Relaxed structures from a DFT study of these cases:
- rutile TiO2 with 2 Al for Ti and 2 Cl for O in 8 formula units; lowest arrangement found, stress-free
- anatase TiO2 with 2 Al for Ti and 2 Cl for O in 8 formula units; lowest arrangement found, stress-free
- α-PbO2-type TiO2 with 2 Al for Ti and 2 Cl for O in 8 formula units; lowest arrangement found, stress-free
- brookite TiO2 with 2 Al for Ti and 2 Cl for O in 8 formula units; lowest arrangement found, stress-free

They can include metastable forms, forms that only their symmetry keeps from distorting, and reference structures, such as a clean host or a free molecule. Many lattices were held, and may come from another functional. Learned potentials proposed many of the starting structures, and made any amorphous part.

A crystal, started in the rutile structure (AlTi3O7Cl), loosely relaxed in PBEsol with the lattice free:
{"group": "Ima2", "cell": {"a": 6.361, "b": 7.386, "c": 11.708}, "sites": [["Al", "4b", 0.25, 0.2206, 0.0062], ["Cl", "4b", 0.25, 0.0373, 0.3805], ["O", "4b", 0.25, 0.0582, 0.13], ["O", "4b", 0.25, 0.0653, 0.8756], ["O", "4b", 0.25, 0.0961, 0.6155], ["O", "8c", 0.0542, 0.7149, 0.5015], ["O", "8c", 0.0589, 0.7362, 0.249], ["Ti", "4b", 0.25, 0.2184, 0.7397], ["Ti", "4b", 0.25, 0.687, 0.627], ["Ti", "4b", 0.25, 0.6877, 0.3764]]}

A crystal, started in the rutile structure (AlTi3O7Cl), loosely relaxed in PBEsol with the lattice free:
{"group": "Imm2", "cell": {"a": 6.35, "b": 11.729, "c": 7.328}, "sites": [["Al", "4d", 0, 0.3708, 0.9685], ["Cl", "2a", 0, 0, 0.7779], ["Cl", "2b", 0, 0.5, 0.2055], ["O", "2a", 0, 0, 0.179], ["O", "2b", 0, 0.5, 0.8137], ["O", "4d", 0, 0.2467, 0.8045], ["O", "4d", 0, 0.2612, 0.1546], ["O", "8e", 0.1912, 0.3734, 0.5226], ["O", "8e", 0.195, 0.1266, 0.4741], ["Ti", "2a", 0, 0, 0.4327], ["Ti", "2b", 0, 0.5, 0.5617], ["Ti", "4d", 0, 0.1391, 0.0259], ["Ti", "4d", 0, 0.2433, 0.5549]]}

A crystal, started in the rutile structure (AlTi3O7Cl), loosely relaxed in PBEsol with the lattice free:
{"group": "Imm2", "cell": {"a": 6.324, "b": 11.747, "c": 7.381}, "sites": [["Al", "2a", 0, 0, 0.0434], ["Al", "2b", 0, 0.5, 0.9878], ["Cl", "4d", 0, 0.1222, 0.7923], ["O", "4c", 0.1949, 0, 0.4667], ["O", "4c", 0.1978, 0.5, 0.536], ["O", "4d", 0, 0.1296, 0.1915], ["O", "4d", 0, 0.3752, 0.815], ["O", "4d", 0, 0.3856, 0.1623], ["O", "8e", 0.1923, 0.2518, 0.5011], ["Ti", "4d", 0, 0.1258, 0.4454], ["Ti", "4d", 0, 0.2644, 0.0332], ["Ti", "4d", 0, 0.3752, 0.5707]]}

A crystal, started in the rutile structure (AlTi3O7Cl), loosely relaxed in PBEsol with the lattice free:
{"group": "Cm", "cell": {"a": 13.855, "b": 6.289, "c": 7.349, "beta": 121.74}, "sites": [["Al", "2a", 0.2457, 0, 0.1884], ["Al", "2a", 0.3724, 0, 0.917], ["Cl", "2a", 0.2528, 0, 0.5422], ["Cl", "2a", 0.4944, 0, 0.7813], ["O", "2a", 0.0037, 0.5, 0.1888], ["O", "2a", 0.0047, 0, 0.3167], ["O", "2a", 0.2437, 0, 0.9341], ["O", "2a", 0.2446, 0.5, 0.055], ["O", "2a", 0.2566, 0.5, 0.4228], ["O", "2a", 0.4918, 0.5, 0.661], ["O", "4b", 0.1247, 0.1921, 0.1201], ["O", "4b", 0.1253, 0.3075, 0.6211], ["O", "4b", 0.3717, 0.1923, 0.3337], ["O", "4b", 0.3746, 0.3026, 0.9064], ["Ti", "2a", 0.0025, 0, 0.0684], ["Ti", "2a", 0.1177, 0, 0.6506], ["Ti", "2a", 0.1359, 0.5, 0.1571], ["Ti", "2a", 0.2504, 0.5, 0.8147], ["Ti", "2a", 0.3759, 0.5, 0.3766], ["Ti", "2a", 0.4985, 0, 0.4379]]}

A crystal, started in the rutile structure (AlTi3O7Cl), loosely relaxed in PBEsol with the lattice free:
{"group": "Cm", "cell": {"a": 13.837, "b": 6.339, "c": 7.431, "beta": 122.11}, "sites": [["Al", "2a", 0.0085, 0.5, 0.5133], ["Al", "2a", 0.252, 0, 0.2757], ["Cl", "2a", 0.3764, 0, 0.1588], ["Cl", "2a", 0.3779, 0.5, 0.0857], ["O", "2a", 0.1208, 0.5, 0.4204], ["O", "2a", 0.1275, 0, 0.312], ["O", "2a", 0.1342, 0.5, 0.781], ["O", "2a", 0.1441, 0, 0.9836], ["O", "2a", 0.3854, 0, 0.556], ["O", "2a", 0.3901, 0.5, 0.6921], ["O", "4b", 0.009, 0.3093, 0.9866], ["O", "4b", 0.0092, 0.1957, 0.5097], ["O", "4b", 0.2561, 0.3043, 0.2848], ["O", "4b", 0.2577, 0.1931, 0.7132], ["Ti", "2a", 0.019, 0, 0.9773], ["Ti", "2a", 0.1282, 0, 0.5557], ["Ti", "2a", 0.1332, 0.5, 0.1872], ["Ti", "2a", 0.2394, 0.5, 0.721], ["Ti", "2a", 0.3861, 0.5, 0.4426], ["Ti", "2a", 0.387, 0, 0.8042]]}

A crystal, started in the rutile structure (AlTi3O7Cl), relaxed in PBEsol with the lattice free:
{"group": "Cm", "cell": {"a": 13.855, "b": 6.301, "c": 7.327, "beta": 121.69}, "sites": [["Al", "2a", 0.1331, 0, 0.6674], ["Al", "2a", 0.389, 0, 0.8938], ["Cl", "2a", 0.0121, 0, 0.2924], ["Cl", "2a", 0.2543, 0, 0.5382], ["O", "2a", 0.0006, 0.5, 0.804], ["O", "2a", 0.0017, 0, 0.679], ["O", "2a", 0.0088, 0.5, 0.1678], ["O", "2a", 0.249, 0.5, 0.413], ["O", "2a", 0.2643, 0.5, 0.0672], ["O", "2a", 0.2649, 0, 0.9395], ["O", "4b", 0.1327, 0.3024, 0.6585], ["O", "4b", 0.1328, 0.1931, 0.0881], ["O", "4b", 0.3813, 0.3041, 0.869], ["O", "4b", 0.3833, 0.1931, 0.373], ["Ti", "2a", 0.0006, 0, 0.9331], ["Ti", "2a", 0.0082, 0.5, 0.5674], ["Ti", "2a", 0.1236, 0.5, 0.1313], ["Ti", "2a", 0.2588, 0.5, 0.8163], ["Ti", "2a", 0.2603, 0, 0.1852], ["Ti", "2a", 0.3678, 0.5, 0.3816]]}

A crystal, started in the rutile structure (AlTi3O7Cl), relaxed in r2SCAN+rVV10 with the lattice free:
{"group": "Cm", "cell": {"a": 13.858, "b": 6.288, "c": 7.273, "beta": 121.38}, "sites": [["Al", "2a", 0.1333, 0, 0.6674], ["Al", "2a", 0.3893, 0, 0.8946], ["Cl", "2a", 0.0124, 0, 0.2925], ["Cl", "2a", 0.2546, 0, 0.538], ["O", "2a", 0.0004, 0.5, 0.8041], ["O", "2a", 0.0024, 0, 0.679], ["O", "2a", 0.0081, 0.5, 0.1698], ["O", "2a", 0.249, 0.5, 0.4168], ["O", "2a", 0.264, 0.5, 0.0666], ["O", "2a", 0.2648, 0, 0.9382], ["O", "4b", 0.1326, 0.3016, 0.6578], ["O", "4b", 0.1328, 0.1938, 0.0878], ["O", "4b", 0.3815, 0.3032, 0.8687], ["O", "4b", 0.3832, 0.1935, 0.3722], ["Ti", "2a", 0.0007, 0, 0.9339], ["Ti", "2a", 0.0085, 0.5, 0.5658], ["Ti", "2a", 0.1233, 0.5, 0.1331], ["Ti", "2a", 0.2588, 0.5, 0.8137], ["Ti", "2a", 0.2602, 0, 0.1856], ["Ti", "2a", 0.3672, 0.5, 0.3821]]}

A crystal, started in the rutile structure (AlTi3O7Cl), relaxed in LDA with the lattice free:
{"group": "Cm", "cell": {"a": 13.73, "b": 6.249, "c": 7.171, "beta": 121.3}, "sites": [["Al", "2a", 0.1332, 0, 0.6663], ["Al", "2a", 0.39, 0, 0.896], ["Cl", "2a", 0.0116, 0, 0.2904], ["Cl", "2a", 0.2546, 0, 0.5354], ["O", "2a", 0.0012, 0.5, 0.805], ["O", "2a", 0.0021, 0, 0.678], ["O", "2a", 0.0087, 0.5, 0.1751], ["O", "2a", 0.2488, 0.5, 0.4202], ["O", "2a", 0.2635, 0.5, 0.0666], ["O", "2a", 0.265, 0, 0.9387], ["O", "4b", 0.1327, 0.194, 0.0889], ["O", "4b", 0.1328, 0.3018, 0.6558], ["O", "4b", 0.3813, 0.3032, 0.8683], ["O", "4b", 0.3834, 0.1939, 0.3728], ["Ti", "2a", 0.0009, 0, 0.9351], ["Ti", "2a", 0.0085, 0.5, 0.5627], ["Ti", "2a", 0.1237, 0.5, 0.1345], ["Ti", "2a", 0.2584, 0.5, 0.8102], ["Ti", "2a", 0.2599, 0, 0.1876], ["Ti", "2a", 0.3668, 0.5, 0.3813]]}

A crystal, started in the columbite structure (AlTi3O7Cl), loosely relaxed in PBEsol with the lattice free:
{"group": "P-1", "cell": {"a": 5.036, "b": 7.755, "c": 8.022, "alpha": 99.58, "beta": 97.45, "gamma": 97.88}, "sites": [["Al", "2i", 0.1792, 0.1361, 0.9533], ["Cl", "2i", 0.2178, 0.8583, 0.4347], ["O", "2i", 0.0251, 0.5288, 0.702], ["O", "2i", 0.0407, 0.3389, 0.9666], ["O", "2i", 0.1376, 0.0281, 0.1383], ["O", "2i", 0.3378, 0.0558, 0.7792], ["O", "2i", 0.4411, 0.3469, 0.4184], ["O", "2i", 0.4676, 0.7702, 0.9057], ["O", "2i", 0.4757, 0.569, 0.1637], ["Ti", "2i", 0.2292, 0.5662, 0.9136], ["Ti", "2i", 0.3361, 0.5551, 0.3578], ["Ti", "2i", 0.466, 0.103, 0.2773]]}

A crystal, started in the columbite structure (AlTi3O7Cl), loosely relaxed in PBEsol with the lattice free:
{"group": "P-1", "cell": {"a": 4.916, "b": 7.287, "c": 7.991, "alpha": 98.71, "beta": 97.15, "gamma": 91.63}, "sites": [["Al", "2i", 0.2558, 0.919, 0.0548], ["Cl", "2i", 0.1617, 0.4638, 0.333], ["O", "2i", 0.0404, 0.9558, 0.8455], ["O", "2i", 0.0867, 0.6796, 0.0376], ["O", "2i", 0.1208, 0.1537, 0.5381], ["O", "2i", 0.3819, 0.7506, 0.5698], ["O", "2i", 0.407, 0.4393, 0.8406], ["O", "2i", 0.4344, 0.1642, 0.0533], ["O", "2i", 0.4603, 0.9048, 0.2736], ["Ti", "2i", 0.1862, 0.9368, 0.6468], ["Ti", "2i", 0.2661, 0.3861, 0.0394], ["Ti", "2i", 0.4466, 0.2939, 0.6253]]}

A crystal, started in the columbite structure (2 Al, 2 Cl, 14 O and 6 Ti atoms), loosely relaxed in PBEsol with the lattice free:
24
Lattice="-0.5118 -0.0605 4.8211 4.7289 6.3488 -0.5441 -4.9572 6.535 0.4033" pbc="T T T"
O 3.572 6.042 -0.407
O 0.874 10.638 0.007
Al 2.221 5.809 0.845
Ti -0.335 7.51 0.948
Ti -0.177 1.245 1.063
O 3.252 7.012 1.873
O 0.901 6.101 2.116
O 1.006 8.81 2.118
O 1.022 1.902 2.243
Al -3.237 4.148 2.19
O -1.422 7.121 2.44
Cl -1.728 10.547 2.412
O -1.504 4.302 2.455
O -3.836 5.659 2.988
Ti 1.95 7.615 3.195
Ti -0.577 5.538 3.261
Ti -2.885 7.418 3.733
Ti -0.368 11.811 3.857
Cl 0.711 4.023 4.54
O 0.727 7.006 4.58
O -1.654 6.058 4.737
O -1.722 2.252 4.843
O -1.882 8.541 4.818
O -4.316 7.087 5.046

A crystal, started in the columbite structure (AlTi3O7Cl), relaxed in PBEsol with the lattice free:
{"group": "P-1", "cell": {"a": 4.958, "b": 6.778, "c": 7.78, "alpha": 82.34, "beta": 85.54, "gamma": 88.78}, "sites": [["Al", "2i", 0.2405, 0.082, 0.0407], ["Cl", "2i", 0.4301, 0.0686, 0.3199], ["O", "2i", 0.0236, 0.5872, 0.3076], ["O", "2i", 0.0645, 0.0527, 0.8404], ["O", "2i", 0.0747, 0.3276, 0.0575], ["O", "2i", 0.0885, 0.825, 0.5606], ["O", "2i", 0.4171, 0.3408, 0.5509], ["O", "2i", 0.4186, 0.8297, 0.0487], ["O", "2i", 0.4395, 0.5418, 0.8401], ["Ti", "2i", 0.1554, 0.1409, 0.6087], ["Ti", "2i", 0.2202, 0.5964, 0.0833], ["Ti", "2i", 0.2889, 0.5859, 0.6362]]}

A crystal, started in the columbite structure (AlTi3O7Cl), loosely relaxed in r2SCAN+rVV10 with the lattice free:
{"group": "P-1", "cell": {"a": 4.95, "b": 6.79, "c": 7.776, "alpha": 82.07, "beta": 85.9, "gamma": 88.84}, "sites": [["Al", "2i", 0.241, 0.0819, 0.0408], ["Cl", "2i", 0.4281, 0.068, 0.3182], ["O", "2i", 0.0284, 0.5865, 0.3088], ["O", "2i", 0.0642, 0.053, 0.8416], ["O", "2i", 0.0758, 0.3267, 0.0568], ["O", "2i", 0.088, 0.8248, 0.5611], ["O", "2i", 0.4162, 0.3399, 0.5516], ["O", "2i", 0.419, 0.8301, 0.0488], ["O", "2i", 0.4367, 0.5422, 0.8393], ["Ti", "2i", 0.1555, 0.1393, 0.6099], ["Ti", "2i", 0.2218, 0.5966, 0.0827], ["Ti", "2i", 0.2861, 0.5842, 0.6345]]}

A crystal, started in the columbite structure (AlTi3O7Cl), loosely relaxed in LDA with the lattice free:
{"group": "P-1", "cell": {"a": 4.919, "b": 6.705, "c": 7.699, "alpha": 82.71, "beta": 85.26, "gamma": 88.62}, "sites": [["Al", "2i", 0.2395, 0.0823, 0.0414], ["Cl", "2i", 0.4307, 0.0698, 0.32], ["O", "2i", 0.0237, 0.5881, 0.3102], ["O", "2i", 0.0643, 0.0541, 0.8408], ["O", "2i", 0.0726, 0.3278, 0.0603], ["O", "2i", 0.089, 0.8278, 0.5621], ["O", "2i", 0.4198, 0.8301, 0.0486], ["O", "2i", 0.4202, 0.3405, 0.5515], ["O", "2i", 0.4396, 0.541, 0.8416], ["Ti", "2i", 0.156, 0.1408, 0.6078], ["Ti", "2i", 0.2206, 0.5969, 0.0836], ["Ti", "2i", 0.2882, 0.5876, 0.6367]]}

A crystal, started in the brookite structure (AlTi3O7Cl), loosely relaxed in PBEsol with the lattice free:
{"group": "P-1", "cell": {"a": 5.141, "b": 5.613, "c": 9.34, "alpha": 85.6, "beta": 89.0, "gamma": 86.88}, "sites": [["Al", "2i", 0.3799, 0.1643, 0.6614], ["Cl", "2i", 0.2766, 0.8591, 0.5017], ["O", "2i", 0.042, 0.6534, 0.769], ["O", "2i", 0.0525, 0.1553, 0.7493], ["O", "2i", 0.1855, 0.8525, 0.9873], ["O", "2i", 0.1956, 0.3679, 0.5261], ["O", "2i", 0.3158, 0.3616, 0.0077], ["O", "2i", 0.4489, 0.5832, 0.2666], ["O", "2i", 0.4536, 0.0773, 0.2212], ["Ti", "2i", 0.1119, 0.5397, 0.3537], ["Ti", "2i", 0.1288, 0.0637, 0.133], ["Ti", "2i", 0.3834, 0.6231, 0.8781]]}

A crystal, started in the brookite structure (AlTi3O7Cl), loosely relaxed in PBEsol with the lattice free:
{"group": "P-1", "cell": {"a": 5.179, "b": 5.606, "c": 9.297, "alpha": 85.74, "beta": 88.9, "gamma": 87.78}, "sites": [["Al", "2i", 0.3725, 0.4061, 0.8802], ["Cl", "2i", 0.2263, 0.6383, 0.495], ["O", "2i", 0.054, 0.9221, 0.7333], ["O", "2i", 0.0573, 0.4217, 0.7846], ["O", "2i", 0.1828, 0.1443, 0.9945], ["O", "2i", 0.3037, 0.1256, 0.4745], ["O", "2i", 0.3202, 0.6438, 0.0105], ["O", "2i", 0.4529, 0.3471, 0.2468], ["O", "2i", 0.4657, 0.843, 0.2278], ["Ti", "2i", 0.1235, 0.338, 0.3259], ["Ti", "2i", 0.1294, 0.8564, 0.1101], ["Ti", "2i", 0.396, 0.9562, 0.6509]]}

A crystal, started in the brookite structure (2 Al, 2 Cl, 14 O and 6 Ti atoms), loosely relaxed in PBEsol with the lattice free:
24
Lattice="-0.0529 0.1197 5.1576 -0.2071 5.6034 0.127 -9.3139 0.3474 0.0935" pbc="T T T"
O -7.358 2.635 0.378
O -7.026 5.377 0.478
Ti -3.127 2.02 0.733
Ti -1.279 4.916 0.764
O -9.296 1.136 1.067
Cl -4.784 3.738 1.292
O -4.476 0.873 1.645
O -0.291 3.646 1.757
Ti -8.212 2.747 2.047
Ti -6.297 5.601 2.191
O -2.412 2.07 2.419
O -2.348 4.843 2.538
O -7.256 1.173 2.894
O -7.155 3.973 3.007
Ti -3.359 0.386 3.18
Al -1.313 3.414 3.336
O -9.339 2.397 3.689
O -5.12 5.092 3.767
Cl -4.82 2.241 4.097
O -0.298 4.88 4.334
Ti -8.33 1.164 4.604
Al -6.364 4.053 4.691
O -2.553 0.616 4.952
O -2.193 3.416 4.975

A crystal, started in the brookite structure (2 Al, 2 Cl, 14 O and 6 Ti atoms), loosely relaxed in PBEsol with the lattice free:
24
Lattice="-0.001 -0.0003 5.227 -0.2408 5.549 -0.0005 -9.3695 0.4043 0.0017" pbc="T T T"
O -7.313 2.451 0.141
O -7.085 5.246 0.178
Al -0.948 4.573 0.644
Ti -3.681 2.782 0.808
O -9.144 0.965 0.882
O -4.997 4.042 0.953
O -4.822 1.278 1.623
O -0.186 3.322 1.725
Ti -8.264 2.284 1.836
Ti -6.29 5.268 1.917
O -2.699 2.358 2.42
Cl -2.371 5.039 2.404
O -7.268 0.881 2.826
O -7.001 3.657 2.791
Ti -3.972 1.179 3.256
Ti -1.073 3.087 3.432
O -5.155 5.14 3.529
O -9.305 2.083 3.572
O -4.759 2.422 4.333
O -9.455 4.856 4.256
Al -8.12 0.859 4.502
Ti -6.206 3.751 4.517
Cl -2.5 0.788 5.048
O -2.228 3.503 5.078

A crystal, started in the brookite structure (2 Al, 2 Cl, 14 O and 6 Ti atoms), loosely relaxed in PBEsol with the lattice free:
24
Lattice="-0.0012 0.004 5.2287 -0.27 5.5425 0.0043 -9.3766 0.4528 0.0018" pbc="T T T"
O -7.296 2.54 0.185
O -7.066 5.255 0.164
Al -0.989 4.607 0.672
Ti -3.703 2.779 0.817
O -9.144 1.047 0.934
O -5.012 4.049 0.929
O -4.817 1.28 1.637
O -0.203 3.36 1.735
Ti -8.222 2.434 1.84
Ti -6.264 5.194 1.923
O -2.714 2.383 2.435
Cl -2.381 5.075 2.426
O -7.253 0.939 2.794
O -7.009 3.69 2.823
Ti -4.021 1.199 3.292
Ti -1.133 3.082 3.425
O -9.327 2.188 3.589
O -5.173 5.127 3.554
O -4.813 2.442 4.327
O -9.501 4.945 4.287
Ti -8.024 0.904 4.522
Al -6.125 3.794 4.535
Cl -2.501 0.83 5.052
O -2.252 3.531 5.093

A crystal, started in the brookite structure (2 Al, 2 Cl, 14 O and 6 Ti atoms), loosely relaxed in PBEsol with the lattice free:
24
Lattice="0.0016 -0.012 5.2173 -0.2422 5.5513 -0.0124 -9.3656 0.4062 -0.0026" pbc="T T T"
O -7.365 2.452 0.143
Cl -7.125 5.157 0.179
Ti -1.572 5.16 0.733
Ti -3.436 2.183 0.764
O -4.837 3.536 0.888
O -0.138 1.098 0.952
O -0.291 3.856 1.642
O -4.436 0.82 1.725
Ti -8.451 2.917 1.791
Ti -5.622 4.804 1.976
O -2.596 2.283 2.446
O -2.391 5.076 2.424
Cl -7.232 0.9 2.798
O -6.897 3.591 2.789
Al -3.396 0.717 3.328
Ti -1.373 3.613 3.367
O -9.393 2.624 3.477
O -4.793 4.682 3.604
O -4.611 1.89 4.244
O -0.459 4.985 4.276
Ti -5.863 3.174 4.408
Al -8.628 1.369 4.552
O -2.57 0.708 5.008
O -2.283 3.474 5.053

A crystal, started in the brookite structure (2 Al, 2 Cl, 14 O and 6 Ti atoms), loosely relaxed in PBEsol with the lattice free:
24
Lattice="-0.0148 -0.0337 5.2643 0.2333 5.5632 -0.0359 -9.3072 -0.3916 0.0257" pbc="T T T"
O -6.553 4.689 0.148
O -7.09 1.866 0.213
Al -3.866 1.554 0.642
Ti -0.972 5.333 0.79
O -4.726 3.146 0.928
O -9.167 0.654 0.99
O -9.089 3.449 1.657
O -4.596 0.358 1.759
Ti -5.624 4.525 1.802
Ti -7.912 1.846 1.9
Cl -2.399 2.02 2.401
O -1.92 4.912 2.434
O -7.153 0.28 2.835
O -6.644 3.077 2.795
Ti -0.635 3.763 3.259
Al -3.636 0.194 3.399
O -8.99 1.757 3.579
O -4.548 4.314 3.574
O -4.674 1.507 4.27
O 0.157 4.98 4.349
Ti -5.657 3.115 4.411
Ti -7.987 0.407 4.536
O -2.624 0.424 5.071
Cl -2.023 3.266 5.088

A crystal, started in the brookite structure (AlTi3O7Cl), relaxed in PBEsol with the lattice free:
{"group": "P2_1", "cell": {"a": 5.554, "b": 5.234, "c": 9.398, "beta": 95.79}, "sites": [["Al", "2a", 0.3164, 0.8727, 0.1667], ["Cl", "2a", 0.3862, 0.5393, 0.0221], ["O", "2a", 0.1004, 0.6684, 0.2454], ["O", "2a", 0.1053, 0.4683, 0.5219], ["O", "2a", 0.1063, 0.0268, 0.029], ["O", "2a", 0.1923, 0.8161, 0.7381], ["O", "2a", 0.307, 0.1818, 0.259], ["O", "2a", 0.395, 0.3233, 0.7259], ["O", "2a", 0.3959, 0.9695, 0.5228], ["Ti", "2a", 0.0358, 0.3476, 0.1363], ["Ti", "2a", 0.1359, 0.1558, 0.6209], ["Ti", "2a", 0.41, 0.6464, 0.613]]}

A crystal, started in the brookite structure (AlTi3O7Cl), loosely relaxed in r2SCAN+rVV10 with the lattice free:
{"group": "P2_1", "cell": {"a": 5.553, "b": 5.239, "c": 9.396, "beta": 96.0}, "sites": [["Al", "2a", 0.3141, 0.8716, 0.1684], ["Cl", "2a", 0.3854, 0.5404, 0.0237], ["O", "2a", 0.0995, 0.6693, 0.246], ["O", "2a", 0.1057, 0.469, 0.5216], ["O", "2a", 0.1076, 0.0253, 0.0297], ["O", "2a", 0.1942, 0.8179, 0.7387], ["O", "2a", 0.3038, 0.1798, 0.2599], ["O", "2a", 0.3961, 0.9699, 0.5228], ["O", "2a", 0.3964, 0.3252, 0.726], ["Ti", "2a", 0.035, 0.3465, 0.1362], ["Ti", "2a", 0.136, 0.1553, 0.6209], ["Ti", "2a", 0.4108, 0.646, 0.6129]]}

A crystal, started in the brookite structure (AlTi3O7Cl), loosely relaxed in LDA with the lattice free:
{"group": "P2_1", "cell": {"a": 5.505, "b": 5.186, "c": 9.324, "beta": 95.83}, "sites": [["Al", "2a", 0.3184, 0.8731, 0.1661], ["Cl", "2a", 0.3846, 0.5386, 0.0197], ["O", "2a", 0.1017, 0.6685, 0.2448], ["O", "2a", 0.1046, 0.4697, 0.5216], ["O", "2a", 0.1074, 0.0275, 0.0286], ["O", "2a", 0.1925, 0.8172, 0.7373], ["O", "2a", 0.3069, 0.1831, 0.2588], ["O", "2a", 0.394, 0.3233, 0.7259], ["O", "2a", 0.3958, 0.9704, 0.5224], ["Ti", "2a", 0.0356, 0.3456, 0.1361], ["Ti", "2a", 0.1336, 0.1537, 0.6211], ["Ti", "2a", 0.4098, 0.6454, 0.6121]]}
